Relaxed point defects in WRe2AlSi (I4mm)

Each is one defect in a periodic cell, named by the atoms that it adds and removes. Nearby atoms may have rearranged, and its site needn't be the most stable one. Unless it was free, the lattice is the bulk crystal's, which may come from another functional.

One interstitial H atom (Al4HRe8Si4W4), relaxed in r2SCAN with the lattice free:
21
Lattice="-6.2709 0.0003 -0.0007 0.0003 -6.2264 0.0008 4.7042 -4.671 7.3133" pbc="T T T"
H -1.57 -6.242 0.739
Re -4.704 -4.674 1.563
Re -1.569 -4.644 1.59
Re -4.703 -1.58 1.565
Re -1.57 -1.611 1.59
Al -3.147 -6.237 2.906
Al 0.01 -6.24 2.903
Al -3.156 -3.13 2.918
Al 0.018 -3.127 2.916
Si -1.58 -7.801 4.347
Si 1.578 -7.795 4.361
Si -1.573 -4.679 4.358
Si 1.57 -4.686 4.373
Re -0.001 -9.337 5.561
Re 3.134 -9.348 5.578
Re -0.004 -6.255 5.555
Re 3.137 -6.245 5.572
W 1.465 -4.685 7.249
W -1.564 -7.797 7.287
W 1.562 -7.797 7.284
W -1.466 -4.685 7.251
